Relaxed structures: Pm-3m LaB6(111) on C2/m Ni3Sn4(100)

4 cells of LaB6(111) on 6 of Ni3Sn4(100), with [1-21] along [001]; the film is strained by +3.3% and +2.4% in the plane and −1.8% along its normal. The learned potential PET-MAD placed the film on the substrate, for up to three pairs of terminations. DFT then relaxed up to 6 Å on each side of the interface, with the rest of the substrate held and the rest of the film rigid, and the same atoms of each slab alone.

The interface (120 B, 20 La, 36 Ni and 48 Sn atoms), relaxed in r2SCAN+rVV10:
224
Lattice="0 10.401 0 -12.1219 0 0 0 0 35.84" pbc="T T F"
Sn -10.104 0.593 6.732
Sn -6.063 0.593 6.732
Sn -2.023 0.593 6.732
Sn -10.104 5.794 6.732
Sn -6.063 5.794 6.732
Sn -2.023 5.794 6.732
Sn -8.085 3.583 7.667
Sn -4.044 3.583 7.667
Sn -0.004 3.583 7.667
Sn -8.085 8.783 7.667
Sn -4.044 8.783 7.667
Sn -0.004 8.783 7.667
Ni -8.085 1.033 8.45
Ni -4.044 1.033 8.45
Ni -0.004 1.033 8.45
Ni -8.085 6.234 8.45
Ni -4.044 6.234 8.45
Ni -0.004 6.234 8.45
Ni -10.102 4.712 9.183
Ni -6.061 4.712 9.183
Ni -2.021 4.712 9.183
Ni -10.102 9.912 9.183
Ni -6.061 9.912 9.183
Ni -2.021 9.912 9.183
Sn -10.104 2.146 9.63
Sn -6.064 2.146 9.63
Sn -2.023 2.146 9.63
Sn -10.104 7.347 9.63
Sn -6.064 7.347 9.63
Sn -2.023 7.347 9.63
Sn -8.082 4.986 10.799
Sn -4.042 4.986 10.799
Sn -0.001 4.986 10.799
Sn -8.082 10.187 10.799
Sn -4.042 10.187 10.799
Sn -0.001 10.187 10.799
Ni -10.102 3.622 11.676
Ni -6.062 3.622 11.676
Ni -2.021 3.622 11.676
Ni -10.102 8.822 11.676
Ni -6.062 8.822 11.676
Ni -2.021 8.822 11.676
Sn -12.113 2.223 12.534
Sn -8.092 2.223 12.534
Sn -4.042 2.25 12.461
Sn -12.121 7.443 12.572
Sn -8.085 7.443 12.572
Sn -4.042 7.457 12.603
Sn -6.11 5.162 13.659
Sn -1.974 5.162 13.659
Sn -10.103 10.322 13.696
Sn -6.052 10.3 13.678
Sn -2.032 10.3 13.678
Sn -10.103 5.106 13.758
Ni -6.05 2.614 14.148
Ni -2.034 2.614 14.148
Ni -10.103 2.545 14.231
Ni -10.103 7.812 14.214
Ni -6.057 7.756 14.301
Ni -2.027 7.756 14.301
Ni -4.042 1.051 14.76
Ni -8.054 1.05 14.894
Ni -0.03 1.05 14.894
Ni -4.042 6.256 14.91
Ni -12.074 6.288 14.96
Ni -8.131 6.288 14.96
Sn -4.042 3.739 15.519
Sn -8.079 3.57 15.638
Sn -0.004 3.57 15.639
Sn -7.95 8.931 15.703
Sn -0.133 8.931 15.703
Sn -4.042 8.886 15.776
Sn -5.826 1.511 16.512
Sn -2.258 1.511 16.512
Sn -10.103 1.248 16.598
Sn -6.209 6.412 16.653
Sn -1.874 6.412 16.653
Sn -10.103 7.071 16.687
Ni -4.042 5.447 17.335
Ni -7.825 0.391 17.365
Ni -0.259 0.391 17.365
Ni -11.67 5.223 17.388
Ni -8.535 5.223 17.388
Ni -4.042 2.701 18.032
B -10.103 4.763 18.79
B -6.307 1.04 19.048
B -1.777 1.04 19.048
B -10.981 6.296 18.953
B -9.224 6.296 18.953
B -4.889 6.297 19.058
B -3.194 6.297 19.058
B -7.155 9.981 19.096
B -0.928 9.981 19.096
B -7.978 1.077 19.213
B -0.105 1.077 19.212
B -4.042 4.797 19.171
La -6.99 3.955 19.37
La -1.094 3.955 19.37
La -4.043 9.174 19.351
La -10.103 9.417 19.405
B -4.95 1.762 19.799
B -3.133 1.762 19.799
B -10.98 1.853 19.948
B -9.225 1.854 19.948
B -10.103 3.393 19.858
B -7.99 6.991 19.876
B -6.197 7.003 19.853
B -1.887 7.003 19.853
B -0.093 6.991 19.876
B -7.104 8.513 19.86
B -0.979 8.513 19.86
B -4.042 3.365 19.964
B -4.042 1.226 21.263
B -4.944 2.75 21.322
B -3.14 2.75 21.322
B -10.988 2.902 21.347
B -9.217 2.903 21.347
B -7.085 6.463 21.299
B -0.998 6.463 21.299
B -7.965 8.02 21.33
B -6.189 8.011 21.307
B -1.895 8.011 21.307
B -0.119 8.02 21.33
B -10.103 1.359 21.385
La -4.042 5.724 21.727
La -10.102 5.812 21.69
La -7.064 0.565 21.759
La -1.019 0.565 21.759
B -7.956 3.545 22.238
B -6.173 3.493 22.234
B -1.911 3.493 22.234
B -0.128 3.545 22.238
B -7.053 5.061 22.234
B -1.03 5.061 22.234
B -10.997 8.736 22.229
B -9.209 8.735 22.228
B -4.937 8.7 22.218
B -3.147 8.699 22.218
B -4.042 10.232 22.205
B -10.102 10.3 22.254
B -7.07 3.003 23.673
B -1.014 3.003 23.673
B -6.162 4.542 23.667
B -1.921 4.543 23.668
B -7.957 4.552 23.673
B -0.125 4.551 23.672
B -10.103 8.207 23.666
B -4.042 8.191 23.658
B -9.203 9.749 23.673
B -4.94 9.739 23.656
B -3.142 9.737 23.655
B -11.001 9.751 23.674
La -10.104 2.292 24.14
La -4.043 2.292 24.14
La -7.073 7.492 24.14
La -1.012 7.492 24.14
B -7.946 0.03 24.59
B -6.196 0.034 24.591
B -1.885 0.03 24.59
B -0.135 0.034 24.591
B -7.072 1.589 24.601
B -1.012 1.589 24.601
B -10.976 5.231 24.59
B -9.226 5.235 24.591
B -4.915 5.231 24.59
B -3.165 5.235 24.591
B -10.103 6.79 24.601
B -4.042 6.79 24.601
B -7.969 1.068 26.038
B -6.176 1.069 26.039
B -1.908 1.068 26.038
B -0.115 1.069 26.039
B -10.104 4.721 26.042
B -4.043 4.721 26.042
B -11 6.269 26.038
B -9.206 6.27 26.039
B -4.939 6.269 26.038
B -3.145 6.27 26.039
B -7.073 9.921 26.042
B -1.013 9.921 26.042
La -7.07 4.033 26.413
La -1.009 4.033 26.413
La -10.101 9.234 26.413
La -4.04 9.234 26.413
B -10.986 1.771 26.986
B -9.22 1.772 26.984
B -4.925 1.771 26.986
B -3.159 1.772 26.984
B -10.101 3.295 26.99
B -4.041 3.295 26.99
B -7.955 6.971 26.986
B -6.189 6.972 26.984
B -1.894 6.971 26.986
B -0.128 6.972 26.984
B -7.071 8.495 26.99
B -1.01 8.495 26.99
B -10.101 1.262 28.465
B -4.04 1.262 28.465
B -10.982 2.78 28.466
B -9.218 2.782 28.466
B -4.921 2.78 28.466
B -3.157 2.782 28.466
B -7.07 6.463 28.465
B -1.009 6.463 28.465
B -7.952 7.981 28.466
B -6.187 7.982 28.466
B -1.891 7.981 28.466
B -0.127 7.982 28.466
La -7.087 0.558 28.745
La -1.026 0.558 28.745
La -10.118 5.759 28.745
La -4.057 5.759 28.745
B -7.885 3.531 29.133
B -6.251 3.53 29.137
B -1.824 3.531 29.133
B -0.19 3.53 29.137
B -7.066 4.94 29.133
B -1.006 4.94 29.133
B -10.915 8.731 29.133
B -9.281 8.731 29.137
B -4.854 8.731 29.133
B -3.221 8.731 29.137
B -10.097 10.141 29.133
B -4.036 10.141 29.133

The strained slab of Pm-3m LaB6(111) alone (120 B and 20 La atoms), relaxed in r2SCAN+rVV10:
140
Lattice="0 10.401 0 -12.1219 0 0 0 0 23.04" pbc="T T F"
B -7.887 1.044 6.524
B -6.256 1.044 6.525
B -1.826 1.044 6.524
B -0.195 1.044 6.525
B -10.102 4.825 6.524
B -4.041 4.825 6.524
B -10.917 6.244 6.524
B -9.286 6.244 6.525
B -4.856 6.244 6.524
B -3.225 6.244 6.525
B -7.072 10.026 6.524
B -1.011 10.026 6.524
La -7.072 4.005 6.927
La -1.011 4.005 6.927
La -10.102 9.204 6.927
La -4.042 9.204 6.927
B -10.989 1.781 7.219
B -9.215 1.781 7.219
B -4.928 1.781 7.219
B -3.154 1.781 7.219
B -10.102 3.314 7.223
B -4.041 3.314 7.223
B -7.958 6.981 7.219
B -6.184 6.981 7.219
B -1.898 6.981 7.219
B -0.123 6.981 7.218
B -7.071 8.515 7.223
B -1.01 8.515 7.223
B -10.102 1.252 8.673
B -4.041 1.252 8.673
B -10.997 2.8 8.68
B -9.207 2.801 8.68
B -4.936 2.8 8.68
B -3.146 2.801 8.68
B -7.071 6.452 8.673
B -1.01 6.452 8.673
B -7.966 8.001 8.68
B -6.177 8.002 8.68
B -1.905 8.001 8.68
B -0.116 8.002 8.68
La -7.075 0.537 9.27
La -1.014 0.537 9.27
La -10.106 5.738 9.27
La -4.045 5.738 9.27
B -7.971 3.493 9.617
B -6.173 3.492 9.617
B -1.91 3.493 9.617
B -0.112 3.492 9.617
B -7.072 5.046 9.618
B -1.011 5.046 9.618
B -11.001 8.694 9.617
B -9.203 8.693 9.617
B -4.94 8.694 9.617
B -3.142 8.693 9.617
B -10.102 10.246 9.618
B -4.041 10.246 9.618
B -7.072 2.973 11.061
B -1.011 2.973 11.061
B -7.971 4.523 11.064
B -6.171 4.521 11.064
B -1.91 4.523 11.064
B -0.11 4.521 11.064
B -10.102 8.174 11.061
B -4.041 8.174 11.061
B -11.001 9.724 11.064
B -9.202 9.722 11.064
B -4.94 9.724 11.064
B -3.141 9.722 11.064
La -10.103 2.269 11.534
La -4.042 2.269 11.534
La -7.073 7.47 11.534
La -1.012 7.47 11.534
B -7.945 0.008 11.985
B -6.196 0.012 11.985
B -1.885 0.008 11.985
B -0.135 0.012 11.985
B -7.072 1.567 11.995
B -1.011 1.567 11.995
B -10.976 5.208 11.985
B -9.226 5.212 11.985
B -4.915 5.208 11.985
B -3.165 5.212 11.985
B -10.103 6.768 11.995
B -4.042 6.768 11.995
B -7.969 1.046 13.432
B -6.176 1.047 13.434
B -1.908 1.046 13.432
B -0.115 1.047 13.434
B -10.104 4.698 13.437
B -4.043 4.698 13.437
B -11 6.246 13.432
B -9.206 6.247 13.434
B -4.939 6.246 13.432
B -3.145 6.247 13.434
B -7.073 9.899 13.437
B -1.012 9.899 13.437
La -7.07 4.011 13.808
La -1.009 4.011 13.808
La -10.1 9.211 13.808
La -4.04 9.211 13.808
B -10.985 1.748 14.381
B -9.219 1.749 14.379
B -4.924 1.748 14.381
B -3.158 1.749 14.379
B -10.101 3.273 14.385
B -4.04 3.273 14.385
B -7.955 6.949 14.381
B -6.189 6.95 14.379
B -1.894 6.949 14.381
B -0.128 6.95 14.379
B -7.071 8.473 14.385
B -1.01 8.473 14.385
B -10.1 1.24 15.86
B -4.039 1.24 15.86
B -10.982 2.757 15.86
B -9.218 2.759 15.86
B -4.921 2.757 15.86
B -3.157 2.759 15.86
B -7.07 6.44 15.86
B -1.009 6.44 15.86
B -7.952 7.958 15.86
B -6.187 7.96 15.86
B -1.891 7.958 15.86
B -0.126 7.96 15.86
La -7.087 0.536 16.14
La -1.026 0.536 16.14
La -10.118 5.736 16.14
La -4.057 5.736 16.14
B -7.885 3.508 16.527
B -6.251 3.508 16.532
B -1.824 3.508 16.527
B -0.19 3.508 16.532
B -7.066 4.918 16.527
B -1.005 4.918 16.527
B -10.915 8.709 16.527
B -9.281 8.708 16.532
B -4.854 8.709 16.527
B -3.22 8.708 16.532
B -10.097 10.118 16.527
B -4.036 10.118 16.527

The interface (120 B, 20 La, 36 Ni and 48 Sn atoms), relaxed in r2SCAN+rVV10:
224
Lattice="0 10.401 0 -12.1219 0 0 0 0 35.84" pbc="T T F"
Sn -10.103 3.26 6.741
Sn -6.062 3.26 6.741
Sn -2.022 3.26 6.741
Sn -10.103 8.461 6.741
Sn -6.062 8.461 6.741
Sn -2.022 8.461 6.741
Ni -8.083 2.052 7.657
Ni -4.043 2.052 7.657
Ni -0.002 2.052 7.657
Ni -8.083 7.253 7.657
Ni -4.043 7.253 7.657
Ni -0.002 7.253 7.657
Sn -10.102 0.588 8.322
Sn -6.061 0.588 8.322
Sn -2.021 0.588 8.322
Sn -10.102 5.788 8.322
Sn -6.061 5.788 8.322
Sn -2.021 5.788 8.322
Sn -8.082 3.597 9.537
Sn -4.042 3.597 9.537
Sn -0.001 3.597 9.537
Sn -8.082 8.798 9.537
Sn -4.042 8.798 9.537
Sn -0.001 8.798 9.537
Ni -8.083 0.982 10.082
Ni -4.043 0.982 10.082
Ni -0.002 0.982 10.082
Ni -8.083 6.183 10.082
Ni -4.043 6.183 10.082
Ni -0.002 6.183 10.082
Ni -10.102 4.711 10.851
Ni -6.062 4.711 10.851
Ni -2.021 4.711 10.851
Ni -10.102 9.911 10.851
Ni -6.062 9.911 10.851
Ni -2.021 9.911 10.851
Sn -10.105 2.104 11.366
Sn -6.064 2.104 11.366
Sn -2.023 2.104 11.366
Sn -10.105 7.305 11.366
Sn -6.064 7.305 11.366
Sn -2.023 7.305 11.366
Sn -4.043 4.989 12.514
Sn 0.001 4.988 12.51
Sn -12.118 10.199 12.521
Sn -8.084 10.2 12.536
Sn -4.055 10.202 12.527
Sn -8.079 5.03 12.563
Ni -2.025 3.585 13.35
Ni -10.109 3.655 13.417
Ni -6.05 3.653 13.424
Ni -10.098 8.824 13.401
Ni -6.076 8.83 13.415
Ni -2.027 8.861 13.396
Sn -8.075 2.231 14.119
Sn -12.099 7.401 14.118
Sn -4.08 7.401 14.131
Sn -12.117 2.186 14.156
Sn -4.05 2.182 14.178
Sn -8.09 7.402 14.22
Sn -2.004 5.126 15.261
Sn -10.158 10.351 15.441
Sn -6.027 10.352 15.491
Sn -2.013 10.362 15.546
Sn -10.193 5.171 15.6
Sn -5.975 5.175 15.608
Ni -2.019 7.717 15.68
Ni -2.012 2.447 15.75
Ni -10.175 2.543 15.805
Ni -5.984 2.551 15.836
Ni -10.107 7.686 15.842
Ni -6.102 7.712 15.854
Ni -8.104 1.026 16.45
Sn -8.091 3.553 16.975
Sn -4.01 8.674 17.011
Sn -0.032 8.688 17.022
Ni -12.023 0.938 17.058
Ni -4.089 0.932 17.055
Sn -3.899 3.539 17.107
Sn -0.108 3.521 17.094
Ni -8.076 6.101 17.096
Ni -3.284 6.136 17.237
Ni -0.601 6.136 17.177
Sn -8.133 8.79 17.154
B -1.928 6.375 18.785
B -10.993 1.131 18.912
B -5.006 1.127 18.945
B -2.829 4.856 18.913
B -1.049 4.856 18.904
B -11.89 10.06 18.93
B -4.094 10.066 18.934
B -8.858 4.882 19.002
B -7.145 4.88 19.029
B -7.991 6.315 19.114
B -10.171 10.095 19.126
B -5.81 10.09 19.142
La -1.957 1.758 19.338
La -10.82 6.981 19.416
La -5.183 6.966 19.448
La -7.972 1.64 19.496
B -11.011 2.564 19.821
B -4.986 2.561 19.84
B -10.147 4.107 19.8
B -5.853 4.102 19.809
B -1.933 7.769 19.79
B -2.813 9.327 19.808
B -1.05 9.328 19.814
B -11.935 4.136 19.854
B -4.058 4.133 19.863
B -7.991 7.748 19.945
B -8.913 9.311 19.891
B -7.072 9.303 19.892
B -2.838 8.27 21.24
B -1.032 8.27 21.241
B -11.923 3.07 21.256
B -10.122 3.079 21.272
B -5.871 3.08 21.287
B -4.072 3.071 21.268
B -10.997 4.612 21.292
B -5 4.612 21.299
B -8.893 8.285 21.342
B -7.989 9.81 21.341
B -1.937 9.806 21.288
B -7.099 8.283 21.351
La -1.937 5.338 21.667
La -11.053 0.124 21.763
La -4.938 0.117 21.779
La -8.005 5.314 21.784
B -7.995 0.83 22.237
B -1.936 0.823 22.21
B -8.891 2.375 22.2
B -7.103 2.377 22.206
B -2.828 2.377 22.191
B -1.042 2.377 22.188
B -11.023 6.024 22.217
B -4.97 6.024 22.222
B -11.923 7.57 22.187
B -10.139 7.58 22.22
B -5.855 7.578 22.225
B -4.069 7.57 22.187
B -2.835 1.357 23.64
B -1.033 1.358 23.639
B -8 2.903 23.646
B -1.934 2.904 23.632
B -11.934 6.552 23.641
B -4.057 6.553 23.642
B -11.043 8.098 23.645
B -4.949 8.097 23.648
B -8.898 1.36 23.653
B -7.096 1.363 23.655
B -10.133 6.555 23.652
B -5.857 6.555 23.656
La -11.028 3.609 24.115
La -4.967 3.609 24.115
La -7.998 8.809 24.115
La -1.937 8.809 24.115
B -11.901 0.67 24.565
B -10.151 0.665 24.566
B -5.84 0.67 24.565
B -4.09 0.665 24.566
B -7.997 4.311 24.576
B -1.936 4.311 24.576
B -8.87 5.87 24.565
B -7.121 5.866 24.566
B -2.809 5.87 24.565
B -1.06 5.866 24.566
B -11.028 9.511 24.576
B -4.967 9.511 24.576
B -11.029 1.18 26.017
B -4.968 1.18 26.017
B -8.894 4.832 26.013
B -7.101 4.831 26.014
B -2.833 4.832 26.013
B -1.04 4.831 26.014
B -7.998 6.38 26.017
B -1.937 6.38 26.017
B -11.925 10.033 26.013
B -10.131 10.032 26.014
B -5.864 10.033 26.013
B -4.07 10.032 26.014
La -7.995 1.867 26.388
La -1.934 1.867 26.388
La -11.025 7.068 26.388
La -4.965 7.068 26.388
B -11.026 2.606 26.965
B -4.965 2.606 26.965
B -11.91 4.13 26.961
B -10.144 4.129 26.959
B -5.849 4.13 26.961
B -4.083 4.129 26.959
B -7.996 7.806 26.965
B -1.935 7.806 26.965
B -8.88 9.33 26.961
B -7.114 9.329 26.959
B -2.819 9.33 26.961
B -1.053 9.329 26.959
B -11.907 3.12 28.441
B -10.143 3.119 28.441
B -5.846 3.12 28.441
B -4.082 3.119 28.441
B -11.025 4.638 28.44
B -4.964 4.638 28.44
B -8.877 8.321 28.441
B -7.112 8.319 28.441
B -2.816 8.321 28.441
B -1.051 8.319 28.441
B -7.995 9.839 28.44
B -1.934 9.839 28.44
La -11.043 0.142 28.72
La -4.982 0.142 28.72
La -8.012 5.342 28.72
La -1.951 5.342 28.72
B -7.991 0.96 29.108
B -1.93 0.96 29.108
B -8.81 2.37 29.107
B -7.176 2.37 29.112
B -2.749 2.37 29.107
B -1.115 2.37 29.112
B -11.022 6.161 29.108
B -4.961 6.161 29.108
B -11.84 7.57 29.107
B -10.206 7.571 29.112
B -5.779 7.57 29.107
B -4.145 7.571 29.112

The interface (120 B, 20 La, 36 Ni and 48 Sn atoms), relaxed in r2SCAN+rVV10:
224
Lattice="0 10.401 0 -12.1219 0 0 0 0 35.84" pbc="T T F"
Sn -8.084 3.752 6.836
Sn -4.043 3.752 6.836
Sn -0.003 3.752 6.836
Sn -8.084 8.953 6.836
Sn -4.043 8.953 6.836
Sn -0.003 8.953 6.836
Ni -8.081 1.063 7.62
Ni -4.041 1.063 7.62
Ni 0 1.063 7.62
Ni -8.081 6.263 7.62
Ni -4.041 6.263 7.62
Ni 0 6.263 7.62
Ni -10.104 4.776 8.292
Ni -6.063 4.776 8.292
Ni -2.022 4.776 8.292
Ni -10.104 9.976 8.292
Ni -6.063 9.976 8.292
Ni -2.022 9.976 8.292
Sn -10.104 2.205 8.588
Sn -6.063 2.205 8.588
Sn -2.022 2.205 8.588
Sn -10.104 7.406 8.588
Sn -6.063 7.406 8.588
Sn -2.022 7.406 8.588
Sn -8.082 4.99 9.906
Sn -4.041 4.99 9.906
Sn -0.001 4.99 9.906
Sn -8.082 10.19 9.906
Sn -4.041 10.19 9.906
Sn -0.001 10.19 9.906
Ni -10.101 3.611 10.74
Ni -6.061 3.611 10.74
Ni -2.02 3.611 10.74
Ni -10.101 8.811 10.74
Ni -6.061 8.811 10.74
Ni -2.02 8.811 10.74
Sn -8.081 2.22 11.547
Sn -4.041 2.22 11.547
Sn 0 2.22 11.547
Sn -8.081 7.42 11.547
Sn -4.041 7.42 11.547
Sn 0 7.42 11.547
Sn -10.146 5.132 12.744
Sn -1.988 5.131 12.743
Sn -6.067 5.177 12.689
Sn -6.064 10.329 12.727
Sn -10.049 10.355 12.708
Sn -2.08 10.354 12.707
Ni -6.065 2.51 13.233
Ni -10.088 7.689 13.249
Ni -10.099 2.553 13.306
Ni -2.031 2.552 13.305
Ni -2.044 7.688 13.251
Ni -6.065 7.764 13.304
Ni -0.002 1.087 13.926
Ni -8.064 1.063 14.065
Ni -4.067 1.063 14.065
Ni -8.096 6.266 14.078
Ni -4.042 6.266 14.077
Ni -0.009 6.223 14.165
Sn -0.006 8.831 14.344
Sn -8.052 3.686 14.491
Sn -4.082 3.684 14.489
Sn -8.12 8.886 14.624
Sn -4.011 8.885 14.627
Sn -0.009 3.669 14.662
Sn -6.064 1.135 15.694
Sn -10.037 1.298 15.704
Sn -2.088 1.293 15.697
Sn -6.075 6.49 15.681
Sn -10.099 6.441 15.775
Sn -2.05 6.439 15.78
Ni -0.003 0.043 16.202
Ni -8.029 5.146 16.689
Ni -4.133 5.142 16.678
Sn -6.081 3.601 16.933
Ni -8.105 10.332 16.887
Ni -4.021 10.332 16.887
Ni -0.028 5.043 17.026
Sn -10.349 8.979 17.008
Sn -1.765 8.973 17.016
Sn -9.97 3.697 17.176
Sn -2.207 3.685 17.173
Sn -6.06 8.863 17.24
B -9.044 0.723 18.85
B -3.172 0.726 18.85
B -7.128 4.62 18.763
B -5.083 4.633 18.767
B -0.045 5.976 18.932
B -8.229 9.672 18.925
B -3.994 9.675 18.926
B -11.317 4.504 18.967
B -0.892 4.503 18.969
B -6.119 5.94 18.953
B -9.963 9.697 19.108
B -2.264 9.692 19.099
La -0.045 1.335 19.201
La -6.108 1.308 19.337
La -9.212 6.682 19.314
La -3.01 6.687 19.307
B -9.098 2.194 19.685
B -3.12 2.198 19.684
B -8.224 3.759 19.743
B -3.99 3.766 19.744
B -10.025 3.73 19.764
B -2.19 3.731 19.764
B -6.115 7.372 19.776
B -0.048 7.435 19.754
B -7.016 8.918 19.804
B -5.211 8.919 19.804
B -11.268 8.957 19.864
B -0.956 8.956 19.863
B -10.019 2.656 21.152
B -8.223 2.692 21.166
B -3.998 2.696 21.165
B -2.201 2.657 21.154
B -9.122 4.221 21.198
B -3.095 4.223 21.199
B -11.288 7.875 21.248
B -7.013 7.871 21.211
B -5.21 7.868 21.207
B -0.935 7.875 21.247
B -6.114 9.411 21.239
B -0.051 9.411 21.298
La -6.116 4.935 21.635
La -0.057 4.94 21.622
La -9.144 10.145 21.658
La -3.094 10.14 21.652
B -6.111 0.435 22.131
B -0.051 0.44 22.145
B -11.275 1.976 22.083
B -7.003 1.982 22.102
B -5.218 1.985 22.101
B -0.948 1.974 22.084
B -9.143 5.628 22.124
B -3.078 5.629 22.124
B -10.034 7.17 22.122
B -8.252 7.172 22.113
B -3.971 7.171 22.11
B -2.189 7.172 22.122
B -6.111 2.512 23.546
B -0.05 2.518 23.534
B -11.269 0.981 23.554
B -7.012 0.966 23.556
B -5.208 0.968 23.555
B -0.953 0.98 23.555
B -10.037 6.151 23.559
B -8.242 6.157 23.559
B -3.981 6.157 23.558
B -2.185 6.155 23.559
B -9.136 7.7 23.556
B -3.088 7.701 23.555
La -9.143 3.214 24.021
La -3.082 3.214 24.021
La -6.113 8.414 24.021
La -0.052 8.414 24.021
B -10.016 0.275 24.472
B -8.266 0.271 24.473
B -3.955 0.275 24.472
B -2.205 0.271 24.473
B -6.112 3.916 24.482
B -0.051 3.916 24.482
B -11.297 5.471 24.473
B -6.986 5.475 24.472
B -5.236 5.471 24.473
B -0.925 5.475 24.472
B -9.143 9.117 24.482
B -3.082 9.117 24.482
B -9.144 0.785 25.924
B -3.083 0.785 25.924
B -11.277 4.436 25.921
B -7.009 4.438 25.92
B -5.216 4.436 25.921
B -0.948 4.438 25.92
B -6.113 5.985 25.924
B -0.052 5.985 25.924
B -10.04 9.638 25.92
B -8.246 9.637 25.921
B -3.979 9.638 25.92
B -2.185 9.637 25.921
La -6.11 1.472 26.295
La -0.049 1.472 26.295
La -9.141 6.673 26.295
La -3.08 6.673 26.295
B -9.141 2.211 26.872
B -3.08 2.211 26.872
B -10.025 3.735 26.868
B -8.259 3.734 26.866
B -3.965 3.735 26.868
B -2.199 3.734 26.866
B -6.111 7.411 26.872
B -0.05 7.411 26.872
B -11.29 8.935 26.866
B -6.995 8.936 26.868
B -5.229 8.935 26.866
B -0.934 8.936 26.868
B -10.022 2.726 28.348
B -8.258 2.724 28.348
B -3.961 2.726 28.348
B -2.197 2.724 28.348
B -9.14 4.243 28.347
B -3.08 4.243 28.347
B -11.288 7.924 28.348
B -6.992 7.926 28.348
B -5.227 7.924 28.348
B -0.931 7.926 28.348
B -6.11 9.444 28.347
B -0.049 9.444 28.347
La -6.127 4.947 28.627
La -0.066 4.947 28.627
La -9.158 10.148 28.627
La -3.097 10.148 28.627
B -6.106 0.566 29.015
B -0.046 0.566 29.015
B -11.352 1.976 29.019
B -6.925 1.975 29.014
B -5.291 1.976 29.019
B -0.864 1.975 29.014
B -9.137 5.766 29.015
B -3.076 5.766 29.015
B -9.955 7.175 29.014
B -8.322 7.176 29.019
B -3.894 7.175 29.014
B -2.261 7.176 29.019
